Relaxed point defects in AlIn4As4Sb (I-4)

Each is one defect in a periodic cell, named by the atoms that it adds and removes. Nearby atoms may have rearranged, and its site needn't be the most stable one. Unless it was free, the lattice is the bulk crystal's, which may come from another functional.

One In vacancy (Al5As20In19Sb5, charge +1), loosely relaxed in r2SCAN:
49
Lattice="0 9.6425 0 -9.6425 0 0 -4.8213 4.8213 15.2633" pbc="T T T"
In -7.606 3.825 0.05
Al -9.632 0.034 0.071
In -2.011 5.865 0.084
As -8.718 1.85 1.499
As -0.892 7.841 1.502
As -3.015 3.953 1.639
As -6.628 5.738 1.599
Sb -4.801 9.661 1.563
In -1.033 2.826 2.988
Al -4.865 4.816 3.05
In -8.615 6.782 2.984
In -2.789 8.623 3.192
In -6.847 10.634 3.178
As -5.738 3.012 4.537
As -3.956 6.613 4.556
Sb -9.68 4.832 4.676
As -7.824 8.667 4.715
As -1.745 10.537 4.727
In -3.592 2.347 5.884
Sb -5.722 7.834 6.177
Al -9.582 9.663 6.237
In -7.61 3.792 6.265
In -2.036 5.926 6.318
As -6.68 5.849 7.716
As -10.823 8.041 7.667
As -8.389 11.315 7.665
As -2.897 3.9 7.853
In -8.762 7.024 9.108
In -10.422 12.329 9.14
Al -4.809 4.895 9.183
In -3.345 9.002 9.229
In -6.162 10.411 9.223
As -3.934 6.731 10.557
As -5.687 12.703 10.569
Sb -9.594 4.862 10.675
As -7.745 8.811 10.753
As -11.476 10.578 10.801
In -11.674 5.909 12.248
In -5.871 7.57 12.157
Al -9.606 9.684 12.179
In -13.396 11.823 12.157
In -7.57 13.465 12.302
As -10.518 7.869 13.625
As -8.723 11.484 13.648
Sb -4.812 9.689 13.696
As -6.623 5.729 13.893
As -12.627 13.663 13.873
In -8.634 6.891 15.19
In -10.642 12.465 15.175

One In vacancy (Al5As20In19Sb5, charge +3), relaxed in r2SCAN:
49
Lattice="0 9.6425 0 -9.6425 0 0 -4.8213 4.8213 15.2633" pbc="T T T"
Al -9.634 0.023 0.045
In -7.579 3.81 0.112
In -2.02 5.874 0.141
As -8.71 1.82 1.474
As -0.89 7.862 1.497
Sb -4.802 9.662 1.522
As -6.626 5.761 1.602
As -3.024 3.962 1.663
In -1.019 2.797 2.936
In -8.606 6.825 2.965
Al -4.879 4.847 3.053
In -2.804 8.632 3.15
In -6.837 10.624 3.139
As -5.748 3.013 4.486
Sb -9.693 4.839 4.583
As -3.987 6.671 4.562
As -7.767 8.683 4.726
As -1.743 10.519 4.681
In -3.596 2.333 5.779
In -7.585 3.914 6.145
In -2.057 5.871 6.221
Sb -5.669 7.928 6.224
Al -9.571 9.677 6.158
As -10.574 7.881 7.543
As -8.631 11.512 7.519
As -6.596 5.859 7.663
As -2.974 3.901 7.77
Al -4.806 4.882 9.12
In -8.625 6.889 9.069
In -10.578 12.448 9.08
In -12.144 8.518 9.523
In -7.097 10.844 9.517
As -3.937 6.654 10.612
As -5.673 12.725 10.599
Sb -9.602 4.85 10.7
As -7.812 8.712 10.807
As -11.421 10.639 10.818
In -5.813 7.64 12.209
In -13.444 11.713 12.193
In -11.654 5.851 12.33
Al -9.615 9.676 12.265
In -7.581 13.49 12.357
As -10.54 7.857 13.657
As -8.697 11.48 13.672
Sb -4.806 9.676 13.789
As -6.613 5.764 13.878
As -12.65 13.592 13.853
In -8.624 6.909 15.201
In -10.643 12.455 15.165

One In vacancy (Al5As20In19Sb5, charge -1, atomic moments summing to 1.1 μB), loosely relaxed in r2SCAN:
49
Lattice="0 9.6425 0 -9.6425 0 0 -4.8213 4.8213 15.2633" pbc="T T T"
Al -9.632 9.641 0.003
In -7.588 3.828 0.139
In -1.992 5.858 0.108
As -8.719 1.803 1.445
As -0.839 7.844 1.481
As -2.979 3.94 1.637
Sb -4.793 9.661 1.578
As -6.603 5.756 1.655
In -0.998 2.785 3.001
Al -4.754 4.918 3.132
In -8.519 6.942 3.111
In -6.874 1.023 3.215
In -2.756 8.53 3.203
As -5.721 3.055 4.492
Sb -9.619 4.841 4.607
As -4.056 6.76 4.636
As -1.797 10.53 4.668
As -7.638 8.778 4.865
In -3.894 11.505 6.045
In -2.109 5.827 6.145
Al -9.591 9.676 6.102
In -7.498 3.976 6.26
Sb -5.155 9.156 7.237
As -10.562 7.831 7.51
As -8.705 11.54 7.522
As -6.459 6.028 7.638
As -3.067 3.828 7.697
In -8.569 6.841 9.013
Al -4.874 4.824 9.122
In -2.925 8.602 9.092
In -6.823 10.544 9.125
In -10.679 12.414 9.059
As -5.739 12.588 10.514
As -3.922 6.607 10.582
Sb -9.647 4.831 10.652
As -11.514 10.5 10.704
As -7.86 8.722 10.768
In -5.855 7.588 12.109
In -13.45 11.686 12.091
Al -9.67 9.639 12.188
In -7.608 13.4 12.249
In -11.666 5.864 12.292
As -8.741 11.444 13.649
As -10.549 7.847 13.667
Sb -4.805 9.632 13.73
As -6.637 5.696 13.813
As -12.645 13.559 13.806
In -8.613 6.866 15.207
In -10.646 12.458 15.208

One In vacancy (Al5As20In19Sb5, charge -3), loosely relaxed in r2SCAN:
49
Lattice="0 9.6425 0 -9.6425 0 0 -4.8213 4.8213 15.2633" pbc="T T T"
Al -0.004 9.64 0.01
In -7.594 3.819 0.131
In -2.013 5.848 0.109
As -8.729 1.8 1.449
As -0.883 7.841 1.468
As -2.996 3.918 1.631
Sb -4.821 9.647 1.584
As -6.63 5.738 1.67
In -1.011 2.778 3.015
Al -4.767 4.875 3.135
In -8.578 6.964 3.106
In -2.796 8.522 3.226
In -6.915 10.615 3.249
As -5.724 3.015 4.5
Sb -9.619 4.827 4.615
As -4.099 6.716 4.616
As -1.842 10.545 4.688
As -7.649 8.699 4.862
Al -9.599 9.638 6.036
In -2.122 5.852 6.114
In -3.903 11.545 6.128
In -7.519 3.906 6.283
Sb -5.031 9.255 7.337
As -10.549 7.835 7.514
As -8.711 11.468 7.524
As -6.457 5.951 7.578
As -3.038 3.885 7.714
In -8.527 6.847 8.945
In -10.653 12.429 9.032
Al -4.882 4.848 9.109
In -2.898 8.699 9.09
In -6.737 10.586 9.111
As -5.722 12.634 10.548
Sb -9.624 4.855 10.636
As -3.905 6.645 10.566
As -7.837 8.74 10.733
As -11.46 10.54 10.739
In -5.852 7.599 12.084
In -13.437 11.691 12.094
Al -9.64 9.638 12.179
In -11.678 5.853 12.265
In -7.607 13.425 12.252
As -8.737 11.446 13.647
As -10.545 7.844 13.651
Sb -4.809 9.637 13.729
As -6.634 5.719 13.816
As -12.645 13.559 13.824
In -8.63 6.845 15.21
In -10.656 12.43 15.223

One In vacancy (Al5As20In19Sb5, charge +2, atomic moments summing to 0.5 μB), loosely relaxed in r2SCAN:
49
Lattice="0 9.6425 0 -9.6425 0 0 -4.8213 4.8213 15.2633" pbc="T T T"
Al -9.614 0.022 0.047
In -7.593 3.812 0.109
In -2.022 5.86 0.123
As -8.71 1.819 1.497
As -0.875 7.847 1.487
Sb -4.787 9.658 1.534
As -6.606 5.733 1.626
As -3.014 3.945 1.662
In -1.03 2.788 2.973
In -8.593 6.812 2.973
Al -4.853 4.8 3.088
In -2.784 8.609 3.158
In -6.822 10.632 3.159
As -5.699 2.964 4.553
Sb -9.659 4.82 4.602
As -3.949 6.633 4.568
As -7.753 8.675 4.719
As -1.733 10.494 4.702
In -3.592 2.207 5.943
In -7.566 3.873 6.178
In -2.016 5.857 6.246
Sb -5.655 7.885 6.221
Al -9.561 9.621 6.17
As -8.634 11.482 7.542
As -10.631 7.908 7.573
As -6.617 5.853 7.693
As -2.962 3.911 7.816
In -8.677 6.941 9.069
In -2.969 8.846 9.132
In -10.573 12.44 9.142
Al -4.807 4.914 9.162
In -7.011 10.828 9.491
As -3.903 6.741 10.533
As -5.66 12.739 10.625
Sb -9.58 4.872 10.702
As -7.801 8.728 10.808
As -11.452 10.592 10.787
In -5.783 7.616 12.159
Al -9.641 9.672 12.228
In -13.388 11.735 12.187
In -11.668 5.91 12.26
In -7.578 13.493 12.367
As -10.54 7.864 13.654
As -8.712 11.474 13.66
Sb -4.805 9.679 13.763
As -12.624 13.633 13.842
As -6.592 5.774 13.879
In -8.62 6.901 15.187
In -10.641 12.452 15.178

One In vacancy (Al5As20In19Sb5, charge -2, atomic moments summing to 0.5 μB), relaxed in r2SCAN:
49
Lattice="0 9.6425 0 -9.6425 0 0 -4.8213 4.8213 15.2633" pbc="T T T"
Al -9.627 9.64 0.002
In -7.589 3.839 0.14
In -1.998 5.858 0.116
As -8.719 1.811 1.439
As -0.837 7.846 1.475
As -2.994 3.92 1.622
Sb -4.805 9.653 1.586
As -6.598 5.756 1.676
In -1.003 2.787 3
Al -4.733 4.924 3.134
In -8.522 6.97 3.129
In -2.772 8.511 3.207
In -6.9 10.644 3.233
As -5.725 3.065 4.468
Sb -9.593 4.835 4.617
As -4.101 6.764 4.633
As -1.832 10.537 4.67
As -7.629 8.762 4.891
In -3.905 1.922 6.031
In -2.135 5.841 6.094
Al -9.599 9.668 6.057
In -7.496 3.951 6.269
Sb -5.047 9.298 7.351
As -10.54 7.818 7.495
As -8.731 11.513 7.521
As -6.448 5.983 7.621
As -3.067 3.864 7.7
In -8.549 6.82 8.977
In -10.691 12.418 9.043
Al -4.902 4.813 9.119
In -2.886 8.58 9.092
In -6.84 10.572 9.135
As -5.732 12.586 10.545
As -3.921 6.598 10.582
Sb -9.652 4.832 10.654
As -11.493 10.493 10.708
As -7.863 8.712 10.754
In -5.855 7.594 12.099
In -13.44 11.665 12.092
Al -9.659 9.635 12.186
In -11.678 5.853 12.29
In -7.61 13.406 12.25
As -10.553 7.847 13.663
Sb -4.809 9.628 13.731
As -8.741 11.441 13.653
As -6.626 5.696 13.809
As -12.643 13.545 13.809
In -8.616 6.849 15.193
In -10.653 12.445 15.214

One Al vacancy (Al4As20In20Sb5, charge +1), relaxed in r2SCAN:
49
Lattice="0 9.6425 0 -9.6425 0 0 -4.8213 4.8213 15.2633" pbc="T T T"
In -7.612 3.794 0.188
In -2.006 5.926 0.228
As -0.81 8.077 1.18
As -8.728 1.681 1.264
Sb -4.804 9.641 1.507
As -2.993 3.892 1.593
As -6.625 5.78 1.62
In -0.939 2.719 2.88
In -8.71 6.934 2.862
Al -4.803 4.814 3.038
In -2.683 8.557 3.042
In -6.887 1.067 3.089
As -5.723 3.026 4.482
Sb -9.614 4.839 4.504
As -3.9 6.638 4.45
As -7.837 8.752 4.623
As -1.787 10.532 4.615
In -3.777 2.013 5.987
In -5.845 7.586 5.968
Al -9.633 9.63 6.091
In -7.602 3.809 6.183
In -2.023 5.814 6.157
As -10.56 7.827 7.543
As -8.741 11.455 7.543
Sb -4.842 9.636 7.616
As -3.019 3.919 7.715
As -6.64 5.746 7.723
In -8.64 6.849 9.097
In -10.668 12.411 9.081
Al -4.829 4.806 9.178
In -12.443 8.604 9.26
In -6.866 10.646 9.269
As -3.926 6.626 10.627
As -5.761 12.659 10.626
Sb -9.681 4.818 10.739
As -7.847 8.722 10.801
As -11.49 10.563 10.792
In -5.883 7.542 12.207
Al -9.659 9.644 12.23
In -13.467 11.717 12.207
In -11.74 5.811 12.409
In -7.585 13.476 12.389
As -10.592 7.857 13.653
As -8.699 11.429 13.657
Sb -4.841 9.64 13.765
As -6.521 5.65 13.955
As -12.795 13.627 13.976
In -8.603 6.847 15.131
In -10.684 12.451 15.133

One Al vacancy (Al4As20In20Sb5, charge -1, atomic moments summing to 1.1 μB), relaxed in r2SCAN:
49
Lattice="0 9.6425 0 -9.6425 0 0 -4.8213 4.8213 15.2633" pbc="T T T"
In -7.627 3.794 0.182
In -1.999 5.9 0.215
As -0.845 8.049 1.225
As -8.758 1.685 1.282
Sb -4.813 9.64 1.524
As -3.018 3.884 1.606
As -6.626 5.777 1.627
In -0.947 2.736 2.883
In -8.729 6.925 2.859
Al -4.816 4.82 3.043
In -2.689 8.559 3.049
In -6.908 1.06 3.074
As -5.729 3.017 4.483
Sb -9.628 4.837 4.524
As -3.917 6.642 4.471
As -7.852 8.743 4.628
As -1.797 10.538 4.628
In -3.785 2.022 5.99
In -5.863 7.604 5.979
Al -9.642 9.642 6.088
In -7.607 3.815 6.177
In -2.036 5.822 6.16
As -10.556 7.831 7.537
As -8.734 11.454 7.542
Sb -4.829 9.637 7.624
As -3.018 3.913 7.716
As -6.629 5.737 7.724
In -8.634 6.856 9.085
In -10.664 12.415 9.08
Al -4.821 4.817 9.179
In -12.438 8.601 9.263
In -6.857 10.665 9.268
As -3.924 6.623 10.63
As -5.738 12.665 10.627
Sb -9.653 4.815 10.713
As -7.838 8.73 10.785
As -11.466 10.549 10.786
In -5.887 7.547 12.203
Al -9.645 9.642 12.231
In -13.437 11.715 12.201
In -11.713 5.793 12.382
In -7.577 13.496 12.385
As -10.595 7.856 13.655
As -8.686 11.429 13.657
Sb -4.84 9.639 13.757
As -12.746 13.598 13.943
As -6.53 5.681 13.952
In -8.613 6.84 15.123
In -10.665 12.444 15.126

One Al vacancy (Al4As20In20Sb5, charge -3), loosely relaxed in r2SCAN:
49
Lattice="0 9.6425 0 -9.6425 0 0 -4.8213 4.8213 15.2633" pbc="T T T"
In -7.651 3.753 0.19
In -1.99 5.899 0.178
As -8.804 1.63 1.278
As -0.844 8.042 1.251
Sb -4.828 9.646 1.518
As -3.013 3.887 1.606
As -6.629 5.765 1.611
In -0.926 2.748 2.872
In -8.726 6.915 2.854
In -6.938 1.081 3.043
Al -4.819 4.828 3.028
In -2.707 8.579 3.034
As -5.722 3.014 4.478
Sb -9.642 4.837 4.535
As -3.914 6.646 4.473
As -7.846 8.745 4.632
As -1.803 10.549 4.635
In -3.786 2.03 5.991
In -5.865 7.617 5.983
Al -9.645 9.647 6.078
In -7.603 3.826 6.165
In -2.041 5.831 6.166
As -10.559 7.84 7.536
As -8.724 11.455 7.53
Sb -4.821 9.641 7.633
As -3.01 3.909 7.722
As -6.626 5.74 7.725
In -8.64 6.858 9.088
In -10.649 12.422 9.087
Al -4.82 4.822 9.181
In -12.438 8.594 9.282
In -6.85 10.682 9.274
As -3.927 6.614 10.637
As -5.721 12.668 10.626
Sb -9.643 4.819 10.715
As -7.825 8.73 10.781
As -11.454 10.544 10.779
In -5.908 7.517 12.234
Al -9.641 9.639 12.231
In -13.389 11.748 12.215
In -11.72 5.738 12.396
In -7.564 13.539 12.398
As -10.592 7.841 13.656
Sb -4.822 9.637 13.74
As -8.699 11.443 13.653
As -6.45 5.652 14.012
As -12.836 13.604 13.983
In -8.579 6.824 15.083
In -10.713 12.461 15.078

One Al vacancy (Al4As20In20Sb5, charge -2, atomic moments summing to 0.6 μB), relaxed in r2SCAN:
49
Lattice="0 9.6425 0 -9.6425 0 0 -4.8213 4.8213 15.2633" pbc="T T T"
In -7.646 3.76 0.221
In -1.992 5.888 0.197
As -0.878 8.035 1.25
As -8.804 1.643 1.273
Sb -4.844 9.637 1.527
As -3.018 3.888 1.616
As -6.631 5.785 1.609
In -0.913 2.755 2.883
In -8.73 6.932 2.859
Al -4.824 4.834 3.038
In -6.941 1.103 3.059
In -2.707 8.566 3.056
As -5.726 3.027 4.484
Sb -9.641 4.849 4.532
As -3.926 6.648 4.48
As -7.854 8.758 4.618
As -1.806 10.552 4.627
In -3.785 2.035 5.994
In -5.874 7.615 5.98
Al -9.647 9.651 6.077
In -7.609 3.83 6.173
In -2.037 5.836 6.168
As -10.554 7.841 7.533
As -8.727 11.455 7.53
Sb -4.823 9.636 7.623
As -3.01 3.915 7.721
As -6.619 5.739 7.725
In -8.628 6.859 9.079
In -10.648 12.416 9.083
Al -4.814 4.818 9.186
In -12.431 8.595 9.268
In -6.854 10.673 9.268
As -3.905 6.611 10.636
As -5.715 12.654 10.627
Sb -9.635 4.821 10.701
As -7.824 8.725 10.785
As -11.438 10.527 10.774
In -5.869 7.537 12.215
Al -9.636 9.622 12.24
In -13.367 11.738 12.2
In -11.702 5.734 12.394
In -7.567 13.493 12.375
As -10.609 7.838 13.663
Sb -4.811 9.644 13.745
As -8.687 11.424 13.652
As -6.542 5.675 13.952
As -12.802 13.592 13.95
In -8.621 6.836 15.139
In -10.69 12.453 15.085

One Sb vacancy (Al5As20In20Sb4, charge +1), relaxed in r2SCAN:
49
Lattice="0 9.6425 0 -9.6425 0 0 -4.8213 4.8213 15.2633" pbc="T T T"
In -7.588 3.788 0.076
In -2.05 5.864 0.076
Al -9.642 9.647 0.063
As -8.738 1.857 1.496
As -0.885 7.787 1.496
Sb -4.811 9.635 1.536
As -2.963 3.952 1.658
As -6.654 5.692 1.657
In -10.579 2.967 3.092
Al -4.806 4.825 3.054
In -8.676 6.689 3.081
In -2.739 8.697 3.138
In -6.879 10.591 3.136
As -5.821 3.026 4.451
As -3.809 6.624 4.457
As -7.833 8.633 4.698
As -1.797 10.658 4.697
In -3.872 2.069 6.024
In -7.789 3.882 6.038
In -11.49 5.753 6.041
In -5.769 7.566 6.026
Al -9.643 9.642 6.091
As -10.52 7.79 7.474
As -8.761 11.49 7.47
Sb -4.821 9.642 7.619
As -2.959 3.928 7.654
As -6.685 5.704 7.651
Al -4.818 4.822 9.084
In -8.613 6.882 9.063
In -10.668 12.407 9.059
In -12.423 8.58 9.205
In -6.858 10.708 9.206
As -3.923 6.612 10.565
As -5.718 12.679 10.565
Sb -9.64 4.821 10.666
As -7.823 8.767 10.746
As -11.449 10.521 10.75
In -5.835 7.606 12.113
In -13.448 11.681 12.101
Al -9.633 9.644 12.203
In -11.67 5.838 12.297
In -7.603 13.46 12.302
As -10.515 7.834 13.658
Sb -4.819 9.648 13.736
As -8.763 11.462 13.658
As -6.609 5.725 13.848
As -12.673 13.57 13.838
In -8.581 6.857 15.21
In -10.706 12.431 15.199

One Sb vacancy (Al5As20In20Sb4, charge +3), relaxed in r2SCAN:
49
Lattice="0 9.6425 0 -9.6425 0 0 -4.8213 4.8213 15.2633" pbc="T T T"
In -7.611 3.823 0.023
In -2.015 5.836 0.022
As -8.68 1.803 1.397
As -0.947 7.86 1.391
Sb -4.815 9.643 1.51
As -3.026 3.965 1.604
As -6.593 5.695 1.598
In -1.184 2.494 2.673
In -8.447 7.155 2.66
Al -4.814 4.829 3.085
In -2.775 8.66 3.134
In -6.855 10.626 3.133
As -5.783 3.017 4.462
As -3.857 6.636 4.47
As -7.825 8.687 4.679
As -1.813 10.599 4.685
In -3.852 2.026 6.009
In -5.802 7.607 6.012
Al -9.643 9.637 6.062
In -7.32 3.638 6.474
In -2.321 5.985 6.471
As -10.509 7.846 7.539
As -8.769 11.42 7.544
Sb -4.82 9.637 7.644
As -3.022 3.846 7.744
As -6.615 5.777 7.743
In -8.637 6.844 9.121
In -10.644 12.429 9.121
Al -4.815 4.819 9.198
In -12.419 8.637 9.275
In -6.854 10.644 9.278
As -3.897 6.63 10.591
As -5.741 12.657 10.594
Sb -9.639 4.816 10.713
As -7.84 8.728 10.773
As -11.441 10.549 10.78
In -5.835 7.605 12.094
In -13.443 11.692 12.095
Al -9.633 9.648 12.206
In -11.679 5.848 12.308
In -7.588 13.457 12.316
As -10.543 7.846 13.635
As -8.722 11.452 13.632
Sb -4.815 9.649 13.694
As -6.627 5.757 13.816
As -12.647 13.547 13.808
In -8.636 6.864 15.143
In -10.641 12.435 15.126
Al -4.814 4.833 15.2

One Sb vacancy (Al5As20In20Sb4, charge -1), relaxed in r2SCAN:
49
Lattice="0 9.6425 0 -9.6425 0 0 -4.8213 4.8213 15.2633" pbc="T T T"
In -7.637 3.737 0.129
In -2.009 5.899 0.128
Al -9.648 9.627 0.209
Sb -4.819 9.636 1.532
As -2.97 3.932 1.606
As -6.674 5.694 1.611
As -8.883 1.945 1.662
As -0.749 7.675 1.671
Al -4.815 4.822 2.965
In -6.89 1.005 3.14
In -2.736 8.64 3.135
In -1.143 3.211 3.435
In -8.486 6.402 3.478
As -5.728 3.028 4.435
As -3.907 6.625 4.43
As -7.831 8.705 4.696
As -1.82 10.593 4.7
In -7.738 4.241 5.724
In -1.873 5.42 5.701
In -3.845 2.047 6.048
In -5.789 7.633 6.031
Al -9.641 9.657 6.112
As -10.551 7.657 7.314
As -8.722 11.655 7.312
As -2.971 3.941 7.672
As -6.649 5.751 7.679
Sb -4.814 9.651 7.66
In -8.655 6.89 9.008
In -10.624 12.419 9
Al -4.817 4.83 9.096
In -12.361 8.524 9.138
In -6.918 10.767 9.13
As -3.903 6.612 10.575
As -5.714 12.674 10.561
Sb -9.633 4.828 10.672
As -7.843 8.779 10.708
As -11.418 10.517 10.7
In -5.84 7.609 12.103
In -13.432 11.661 12.091
Al -9.634 9.639 12.201
In -11.678 5.811 12.318
In -7.589 13.457 12.306
As -10.551 7.831 13.662
Sb -4.82 9.643 13.731
As -8.738 11.457 13.66
As -6.584 5.702 13.88
As -12.701 13.566 13.88
In -8.594 6.847 15.189
In -10.696 12.418 15.198

One Sb vacancy (Al5As20In20Sb4, charge -3), relaxed in r2SCAN:
49
Lattice="0 9.6425 0 -9.6425 0 0 -4.8213 4.8213 15.2633" pbc="T T T"
In -7.552 3.729 0.139
In -2.077 5.919 0.126
Al -9.646 9.642 0.122
As -8.826 1.89 1.565
As -3.029 3.934 1.584
As -6.626 5.707 1.612
As -0.811 7.758 1.563
Sb -4.823 9.647 1.599
Al -4.82 4.819 3.037
In -10.566 3.487 3.22
In -8.758 6.13 3.243
In -2.701 8.666 3.205
In -6.94 10.62 3.217
As -5.908 3.11 4.53
As -3.729 6.536 4.523
As -7.923 8.526 4.614
As -1.728 10.768 4.61
In -8.088 4.338 5.926
In -11.183 5.311 5.909
In -3.852 2.107 5.958
In -5.79 7.548 5.954
Al -9.64 9.653 6.075
As -10.545 7.723 7.378
As -8.724 11.576 7.384
Sb -4.81 9.643 7.553
As -3.013 3.914 7.726
As -6.607 5.75 7.743
In -8.601 6.942 9.01
In -10.672 12.36 9.004
In -12.394 8.56 9.127
In -6.878 10.724 9.114
Al -4.807 4.832 9.152
Sb -9.629 4.824 10.608
As -3.899 6.638 10.599
As -5.703 12.645 10.577
As -11.455 10.5 10.745
As -7.81 8.796 10.75
In -5.83 7.63 12.139
In -13.442 11.652 12.142
Al -9.635 9.645 12.202
In -11.65 5.812 12.279
In -7.603 13.459 12.261
As -10.522 7.813 13.63
As -8.759 11.483 13.628
As -6.608 5.706 13.845
Sb -4.812 9.639 13.803
As -12.662 13.569 13.853
In -8.606 6.838 15.209
In -10.674 12.433 15.23

One Sb vacancy (Al5As20In20Sb4, charge -2, atomic moments summing to 0.5 μB), relaxed in r2SCAN:
49
Lattice="0 9.6425 0 -9.6425 0 0 -4.8213 4.8213 15.2633" pbc="T T T"
In -7.518 3.745 0.116
In -2.093 5.918 0.106
Al -9.64 9.65 0.069
As -8.77 1.862 1.507
As -0.851 7.798 1.506
As -3.022 3.951 1.61
As -6.611 5.707 1.632
Sb -4.816 9.645 1.612
In -10.451 3.434 3.077
Al -4.812 4.824 3.08
In -8.848 6.198 3.086
In -2.689 8.691 3.209
In -6.945 10.588 3.212
As -5.968 3.111 4.537
As -3.667 6.53 4.544
As -7.93 8.475 4.607
As -1.714 10.815 4.604
In -3.87 2.124 5.951
In -11.119 5.434 6.046
In -5.776 7.518 5.953
In -8.146 4.192 6.056
Al -9.644 9.645 6.057
As -10.542 7.776 7.433
As -8.741 11.506 7.44
Sb -4.819 9.642 7.534
As -3.005 3.918 7.71
As -6.636 5.727 7.721
In -8.593 6.948 9.03
In -10.698 12.342 9.024
Al -4.814 4.827 9.138
In -6.857 10.706 9.143
In -12.427 8.579 9.151
Sb -9.639 4.819 10.59
As -3.917 6.637 10.591
As -5.708 12.649 10.579
As -7.802 8.794 10.765
As -11.473 10.494 10.767
In -13.452 11.659 12.148
In -5.827 7.634 12.15
Al -9.634 9.647 12.204
In -11.649 5.819 12.263
In -7.616 13.468 12.256
As -10.498 7.805 13.627
As -8.77 11.491 13.627
As -6.616 5.713 13.836
Sb -4.808 9.643 13.816
As -12.651 13.573 13.838
In -8.592 6.84 15.231
In -10.679 12.442 15.234

One Sb vacancy (Al5As20In20Sb4, charge -4, atomic moments summing to 0.5 μB), relaxed in r2SCAN:
49
Lattice="0 9.6425 0 -9.6425 0 0 -4.8213 4.8213 15.2633" pbc="T T T"
In -7.558 3.743 0.146
In -2.077 5.895 0.141
Al -9.644 9.626 0.096
As -8.8 1.847 1.517
As -0.824 7.766 1.536
As -2.98 3.915 1.634
Sb -4.818 9.637 1.591
As -6.687 5.709 1.666
Al -4.822 4.817 3.027
In -2.711 8.641 3.209
In -6.92 10.634 3.212
In -10.439 3.417 3.282
In -8.879 6.169 3.35
As -5.847 3.091 4.523
As -3.793 6.55 4.521
As -7.929 8.582 4.623
As -1.718 10.712 4.614
In -8.116 4.257 5.826
In -11.139 5.426 5.817
In -3.809 2.105 5.949
In -5.828 7.556 5.951
Al -9.632 9.666 6.102
As -10.54 7.76 7.419
As -8.724 11.583 7.41
Sb -4.812 9.652 7.551
As -2.992 3.966 7.678
As -6.631 5.714 7.708
In -8.589 6.929 9.004
In -10.689 12.389 8.99
Al -4.807 4.835 9.118
In -12.396 8.583 9.135
In -6.883 10.721 9.12
Sb -9.632 4.828 10.621
As -3.9 6.637 10.589
As -5.702 12.655 10.571
As -11.451 10.521 10.748
As -7.806 8.787 10.753
In -5.835 7.616 12.137
In -13.445 11.653 12.133
Al -9.634 9.646 12.2
In -11.657 5.817 12.285
In -7.604 13.451 12.27
As -10.524 7.822 13.634
As -8.762 11.471 13.639
As -6.617 5.708 13.847
Sb -4.816 9.636 13.791
As -12.658 13.553 13.845
In -8.604 6.858 15.233
In -10.688 12.402 15.259

One As vacancy (Al5As19In20Sb5, charge +1), relaxed in r2SCAN:
49
Lattice="0 9.6425 0 -9.6425 0 0 -4.8213 4.8213 15.2633" pbc="T T T"
In -2.011 5.749 0.05
In -7.578 3.443 0.513
As -0.967 7.796 1.447
Sb -4.94 9.639 1.536
As -3.08 3.891 1.59
As -6.64 5.703 1.636
In -7.057 1.422 2.786
In -8.572 6.97 2.935
Al -4.825 4.897 3.098
In -2.851 8.691 3.114
In -1.266 2.992 3.234
As -5.721 3.056 4.464
As -3.873 6.687 4.499
As -7.812 8.979 4.475
Sb -9.555 4.943 4.615
As -1.807 10.544 4.684
In -5.863 7.721 5.911
In -3.845 2.046 6.015
Al -9.575 9.675 6.07
In -7.543 3.821 6.23
In -2.033 5.876 6.224
As -10.476 7.862 7.52
As -8.711 11.471 7.544
Sb -4.815 9.647 7.64
As -2.996 3.911 7.704
As -6.577 5.799 7.682
Al -4.8 4.819 9.15
In -8.571 6.859 9.071
In -10.655 12.418 9.069
In -12.381 8.614 9.214
In -6.859 10.665 9.269
As -3.879 6.63 10.572
As -5.674 12.623 10.621
Sb -9.64 4.829 10.674
As -7.818 8.724 10.807
As -11.414 10.521 10.772
In -5.77 7.653 12.103
In -13.416 11.541 12.174
In -11.668 5.87 12.3
Al -9.645 9.603 12.254
In -7.599 13.416 12.251
As -8.694 11.427 13.638
As -10.604 7.828 13.74
As -6.637 5.755 13.768
As -12.597 13.509 13.797
Sb -4.671 9.468 13.932
Al -5.026 14.041 14.926
In -8.658 6.765 15.163
In -10.626 12.345 15.189

One As vacancy (Al5As19In20Sb5, charge +3), relaxed in r2SCAN:
49
Lattice="0 9.6425 0 -9.6425 0 0 -4.8213 4.8213 15.2633" pbc="T T T"
In -2.058 5.838 0.088
As -0.977 7.842 1.461
Sb -4.901 9.678 1.474
As -3.054 3.919 1.593
As -6.618 5.764 1.662
In -8.652 6.89 2.913
Al -4.81 4.834 3.068
In -2.892 8.634 3.134
In -1.382 2.959 3.332
In -6.498 10.542 3.543
As -3.909 6.621 4.497
As -5.691 3.1 4.591
Sb -9.567 4.881 4.617
As -7.864 8.684 4.696
As -1.835 10.474 4.704
In -5.832 7.551 6.046
In -3.782 2.037 6.12
Al -9.627 9.65 6.148
In -2.034 5.863 6.216
In -7.608 3.799 6.298
As -10.537 7.84 7.541
Sb -4.827 9.612 7.635
As -8.733 11.443 7.562
As -2.978 3.931 7.739
As -6.633 5.733 7.764
In -8.629 6.877 9.075
In -10.649 12.426 9.08
Al -4.808 4.812 9.153
In -12.4 8.637 9.231
In -6.837 10.673 9.239
As -3.892 6.633 10.548
As -5.723 12.66 10.589
Sb -9.641 4.83 10.672
As -7.804 8.747 10.742
As -11.424 10.542 10.76
In -5.816 7.593 12.019
In -13.439 11.639 12.055
In -11.71 5.826 12.236
Al -9.588 9.665 12.156
In -7.618 13.444 12.256
As -10.457 7.794 13.542
As -8.722 11.456 13.636
Sb -4.876 9.614 13.716
As -6.652 5.779 13.778
As -12.629 13.521 13.783
Al -5.058 14.034 14.893
In -12.171 9.033 15.005
In -8.62 6.862 15.173
In -10.65 12.405 15.156
